Relaxed surfaces of Co2Pd4Sc5Sn2Sb3 (I-4m2)

Miller indices refer to the conventional cell with roughly a = 4.5 Å, c = 31.4 Å. A slab's termination, or an adsorbate's site, needn't be the most stable one. Unless it was free, the lattice is the bulk crystal's, which may come from another functional.

A (001) slab (4 Co, 8 Pd, 6 Sb, 10 Sc and 4 Sn atoms, net moment 0.2 μB), relaxed in r2SCAN with the first 22 atoms held:
32
Lattice="4.4718 0 0 0 4.4718 0 0 0 45.021" pbc="T T F"
Pd 0 0 12.213
Sb 2.236 0 13.779
Sc 0 2.236 13.775
Pd 2.236 2.236 15.376
Sc 2.236 0 16.963
Sb 0 2.236 16.963
Pd 0 0 18.549
Sb 2.236 0 20.146
Sc 0 2.236 20.15
Pd 2.236 2.236 21.712
Sc 2.236 0 23.309
Sn 0 2.236 23.394
Co 0 0 24.892
Co 2.236 2.236 24.892
Sn 2.236 0 26.39
Sc 0 2.236 26.475
Pd 2.236 2.236 28.073
Sc 2.236 0 29.634
Sb 0 2.236 29.639
Pd 0 0 31.235
Sb 2.236 0 32.822
Sc 0 2.236 32.822
Sn 2.236 0 7.531
Sc 0 2.236 7.491
Co 0 0 9.007
Co 2.236 2.236 9.005
Sc 2.236 0 10.628
Sn 0 2.236 10.55
Pd 2.236 2.236 34.395
Sc 2.236 0 35.943
Sb 0 2.236 36.069
Pd 0 0 37.39

A (001) slab (8 Co, 16 Pd, 12 Sb, 20 Sc and 8 Sn atoms, net moment 0.3 μB), relaxed in r2SCAN with the first 48 atoms held:
64
Lattice="6.324 0 0 0 6.324 0 0 0 46.6184" pbc="T T F"
Sn 1.581 1.581 12.128
Sn 4.743 4.743 12.128
Sc 4.743 1.581 12.213
Sc 1.581 4.743 12.213
Pd 0 0 13.811
Pd 3.162 3.162 13.811
Sc 1.581 1.581 15.372
Sb 4.743 1.581 15.377
Sb 1.581 4.743 15.377
Sc 4.743 4.743 15.372
Pd 3.162 0 16.973
Pd 0 3.162 16.973
Sb 1.581 1.581 18.56
Sc 4.743 1.581 18.56
Sc 1.581 4.743 18.56
Sb 4.743 4.743 18.56
Pd 0 0 20.146
Pd 3.162 3.162 20.146
Sc 1.581 1.581 21.748
Sb 4.743 1.581 21.743
Sb 1.581 4.743 21.743
Sc 4.743 4.743 21.748
Pd 3.162 0 23.309
Pd 0 3.162 23.309
Sc 4.743 1.581 24.907
Sc 1.581 4.743 24.907
Sn 1.581 1.581 24.992
Sn 4.743 4.743 24.992
Co 0 0 26.49
Co 3.162 0 26.49
Co 0 3.162 26.49
Co 3.162 3.162 26.49
Sn 4.743 1.581 27.987
Sn 1.581 4.743 27.987
Sc 1.581 1.581 28.073
Sc 4.743 4.743 28.073
Pd 3.162 0 29.67
Pd 0 3.162 29.67
Sb 1.581 1.581 31.236
Sc 4.743 1.581 31.232
Sc 1.581 4.743 31.232
Sb 4.743 4.743 31.236
Pd 0 0 32.833
Pd 3.162 3.162 32.833
Sc 1.581 1.581 34.419
Sb 4.743 1.581 34.419
Sb 1.581 4.743 34.419
Sc 4.743 4.743 34.419
Pd 0 0 7.693
Sc 1.602 1.602 9.069
Sn 4.716 1.608 9.11
Sn 1.608 4.716 9.11
Sc 4.722 4.722 9.069
Co 0 0 10.602
Co 3.162 0 10.598
Co 0 3.162 10.598
Co 3.162 3.162 10.633
Pd 3.162 0 35.979
Pd 0 3.162 35.979
Sc 4.779 1.545 37.522
Sc 1.545 4.779 37.522
Sb 1.488 1.488 37.684
Sb 4.836 4.836 37.684
Pd 3.162 3.162 38.83

A (101) slab (12 Co, 24 Pd, 18 Sb, 30 Sc and 12 Sn atoms), relaxed in r2SCAN with the first 32 atoms held:
96
Lattice="4.4718 0 0 0 32.0321 0 0 0 27.731" pbc="T T F"
Sn 0 13.284 11.878
Sn 2.236 29.3 11.878
Co 2.236 14.768 12.087
Co 0 30.784 12.087
Sc 2.236 0.319 12.308
Sc 0 16.335 12.308
Sb 2.236 3.451 12.75
Sb 0 19.467 12.75
Pd 0 5.032 12.973
Pd 2.236 21.048 12.973
Sc 2.236 6.603 13.194
Sc 0 22.619 13.194
Sb 2.236 9.755 13.638
Sb 0 25.772 13.638
Pd 0 11.306 13.857
Pd 2.236 27.322 13.857
Sc 2.236 12.888 14.08
Sc 0 28.904 14.08
Co 0 14.455 14.301
Co 2.236 30.471 14.301
Sn 2.236 15.938 14.51
Sn 0 31.954 14.51
Pd 2.236 1.589 14.745
Pd 0 17.605 14.745
Sc 0 3.135 14.963
Sc 2.236 19.151 14.963
Sb 0 6.291 15.408
Sb 2.236 22.307 15.408
Pd 2.236 7.862 15.63
Pd 0 23.878 15.63
Sc 0 9.448 15.853
Sc 2.236 25.464 15.853
Sn 0 14.021 7.501
Sn 2.236 30.037 7.501
Co 2.236 15.319 7.817
Co 0 31.335 7.817
Sc 2.236 1.022 7.902
Sc 0 17.039 7.902
Sb 2.236 4.078 8.177
Sb 0 20.094 8.177
Pd 0 5.64 8.708
Pd 2.236 21.656 8.708
Sc 2.236 7.193 8.897
Sc 0 23.209 8.897
Sb 2.236 10.265 9.096
Sb 0 26.281 9.096
Pd 0 11.931 9.345
Pd 2.236 27.947 9.345
Sc 2.236 13.414 9.673
Sc 0 29.43 9.673
Co 0 15.116 9.914
Co 2.236 31.132 9.914
Sn 0 0.543 10.096
Sn 2.236 16.559 10.096
Pd 2.236 2.192 10.304
Pd 0 18.208 10.304
Sc 0 3.768 10.486
Sc 2.236 19.784 10.486
Sb 0 6.956 11.013
Sb 2.236 22.972 11.013
Pd 2.236 8.477 11.235
Pd 0 24.493 11.235
Sc 0 10.122 11.339
Sc 2.236 26.138 11.339
Sn 0 12.652 16.297
Sn 2.236 28.668 16.297
Co 2.236 14.137 16.492
Co 0 30.153 16.492
Sc 0 15.69 16.715
Sc 2.236 31.706 16.715
Sb 2.236 2.792 17.212
Sb 0 18.808 17.212
Pd 0 4.347 17.371
Pd 2.236 20.363 17.371
Sc 2.236 5.917 17.591
Sc 0 21.934 17.591
Sb 2.236 9.157 18.084
Sb 0 25.173 18.084
Pd 0 10.715 18.319
Pd 2.236 26.731 18.319
Sc 2.236 12.323 18.404
Sc 0 28.339 18.404
Co 0 13.904 18.644
Co 2.236 29.92 18.644
Sn 2.236 15.284 18.996
Sn 0 31.301 18.996
Pd 2.236 0.872 19.099
Pd 0 16.888 19.099
Sc 0 2.475 19.319
Sc 2.236 18.492 19.319
Pd 2.236 7.084 19.866
Sc 0 8.495 19.927
Pd 0 23.101 19.866
Sc 2.236 24.511 19.927
Sb 0 5.446 19.984
Sb 2.236 21.462 19.984

A (100) slab (12 Co, 24 Pd, 18 Sb, 30 Sc and 12 Sn atoms), relaxed in r2SCAN:
96
Lattice="4.4718 0 0 0 31.7184 0 0 0 26.0794" pbc="T T F"
Sb 0 7.759 7.283
Sn 0 14.419 7.347
Sb 0 20.626 7.261
Sn 0 1.446 7.441
Sc 0 17.517 7.408
Sb 0 26.907 7.374
Sc 0 4.704 7.538
Co 2.236 15.806 7.544
Pd 2.236 3.06 7.562
Pd 2.236 9.391 7.583
Sc 0 10.887 7.594
Pd 2.236 22.259 7.588
Sc 0 23.82 7.585
Pd 2.236 28.577 7.567
Co 2.236 0.061 7.666
Sc 0 30.104 7.651
Sb 2.236 11.115 9.642
Pd 0 12.668 9.575
Co 0 15.909 9.612
Sn 2.236 17.392 9.635
Pd 0 19.043 9.611
Sc 2.236 20.639 9.59
Sb 2.236 4.728 9.676
Pd 0 6.282 9.715
Sc 2.236 7.883 9.665
Sc 2.236 14.293 9.678
Sb 2.236 23.869 9.703
Pd 0 25.406 9.748
Sc 2.236 27.037 9.659
Sc 2.236 1.572 9.779
Sn 2.236 30.228 9.773
Co 0 31.714 9.779
Sb 0 7.936 11.913
Pd 2.236 9.532 11.877
Sc 0 11.144 11.88
Sn 0 14.378 11.851
Co 2.236 15.895 11.861
Sc 0 17.483 11.87
Sb 0 20.636 11.86
Pd 2.236 22.232 11.896
Sc 0 23.814 11.941
Co 2.236 0.027 12.015
Sn 0 1.517 11.986
Pd 2.236 3.222 11.966
Sc 0 4.748 11.972
Sb 0 27.005 11.971
Pd 2.236 28.573 11.982
Sc 0 30.159 11.986
Sc 2.236 7.955 14.136
Sb 2.236 11.146 14.106
Pd 0 12.714 14.095
Sc 2.236 14.299 14.09
Co 0 15.886 14.062
Sn 2.236 17.377 14.091
Pd 0 19.081 14.111
Sc 2.236 20.607 14.105
Co 0 0.036 14.215
Sc 2.236 1.624 14.207
Sb 2.236 4.777 14.217
Pd 0 6.373 14.181
Sb 2.236 23.795 14.164
Pd 0 25.391 14.2
Sc 2.236 27.003 14.196
Sn 2.236 30.237 14.226
Pd 2.236 9.547 16.329
Sn 0 14.368 16.304
Co 2.236 15.855 16.299
Sc 0 17.431 16.298
Sn 0 1.533 16.442
Sb 0 8.01 16.373
Sc 0 11.178 16.418
Sb 0 20.587 16.401
Pd 2.236 22.141 16.362
Sc 0 23.742 16.412
Sb 0 26.975 16.435
Sc 0 30.152 16.399
Co 2.236 0.049 16.465
Pd 2.236 3.184 16.466
Sc 0 4.779 16.486
Pd 2.236 28.527 16.501
Sc 2.236 14.244 18.426
Co 0 15.921 18.411
Pd 0 6.4 18.489
Sc 2.236 7.96 18.492
Pd 0 12.718 18.509
Pd 0 18.919 18.515
Sc 2.236 20.563 18.539
Pd 0 25.251 18.494
Sc 2.236 26.747 18.483
Co 0 31.665 18.532
Sn 2.236 17.305 18.636
Sc 2.236 1.658 18.669
Sb 2.236 11.047 18.703
Sn 2.236 30.278 18.73
Sb 2.236 4.767 18.816
Sb 2.236 23.618 18.794

A (103) slab (12 Co, 24 Pd, 18 Sb, 30 Sc and 12 Sn atoms), relaxed in r2SCAN with the first 36 atoms held:
96
Lattice="4.4718 0 0 0 34.4387 0 0 0 27.6269" pbc="T T F"
Sn 0 10.614 11.569
Sn 2.236 27.834 11.569
Sc 0 0.013 11.94
Sc 2.236 17.232 11.94
Co 2.236 11.994 12.152
Co 0 29.213 12.152
Sb 2.236 6.751 12.362
Sb 0 23.971 12.362
Sc 0 13.452 12.769
Sc 2.236 30.671 12.769
Pd 0 8.193 12.972
Pd 2.236 25.413 12.972
Sb 0 2.948 13.182
Sb 2.236 20.168 13.182
Sc 2.236 9.665 13.595
Sc 0 26.884 13.595
Pd 2.236 4.41 13.8
Pd 0 21.629 13.8
Sb 0 16.365 14.001
Sb 2.236 33.584 14.001
Co 0 11.123 14.211
Co 2.236 28.342 14.211
Sc 0 5.884 14.423
Sc 2.236 23.104 14.423
Pd 0 0.616 14.623
Pd 2.236 17.836 14.623
Sn 2.236 12.502 14.795
Sn 0 29.721 14.795
Sc 2.236 2.077 15.241
Sc 0 19.297 15.241
Pd 0 14.052 15.45
Pd 2.236 31.271 15.45
Sn 0 8.872 15.687
Sn 2.236 26.092 15.687
Sc 2.236 15.49 16.058
Sc 0 32.709 16.058
Sn 0 12.487 7.539
Sn 2.236 29.707 7.539
Co 2.236 13.673 8.167
Co 0 30.892 8.167
Sb 2.236 8.566 8.41
Sb 0 25.785 8.41
Sc 0 15.287 8.704
Sc 2.236 32.506 8.704
Pd 0 10.024 8.832
Pd 2.236 27.244 8.832
Sb 0 4.732 9.282
Sb 2.236 21.951 9.282
Sc 2.236 11.411 9.503
Sc 0 28.631 9.503
Pd 2.236 6.173 9.713
Pd 0 23.393 9.713
Sb 2.236 0.846 9.823
Sb 0 18.065 9.823
Co 0 12.924 10.155
Co 2.236 30.143 10.155
Sc 0 7.653 10.253
Sc 2.236 24.872 10.253
Pd 0 2.323 10.515
Pd 2.236 19.542 10.515
Sn 2.236 14.259 10.705
Sn 0 31.479 10.705
Sc 2.236 3.737 11.069
Sc 0 20.957 11.069
Pd 0 15.75 11.335
Pd 2.236 32.97 11.335
Co 2.236 10.254 16.239
Co 0 27.473 16.239
Sb 2.236 5.005 16.506
Sb 0 22.224 16.506
Sc 0 11.691 16.858
Sc 2.236 28.911 16.858
Pd 0 6.489 17.131
Pd 2.236 23.708 17.131
Sb 0 1.188 17.323
Sb 2.236 18.407 17.323
Sc 2.236 7.963 17.61
Sc 0 25.183 17.61
Pd 2.236 2.658 17.97
Pd 0 19.877 17.97
Sb 0 14.59 18.145
Sb 2.236 31.809 18.145
Co 0 9.427 18.265
Co 2.236 26.647 18.265
Sc 0 4.091 18.4
Sc 2.236 21.311 18.4
Pd 2.236 16.045 18.769
Pd 0 33.265 18.769
Sn 2.236 10.608 18.991
Sn 0 27.827 18.991
Sc 2.236 0.294 19.227
Sc 0 17.513 19.227
Pd 0 12.157 19.455
Pd 2.236 29.376 19.455
Sc 2.236 13.555 19.876
Sc 0 30.774 19.876
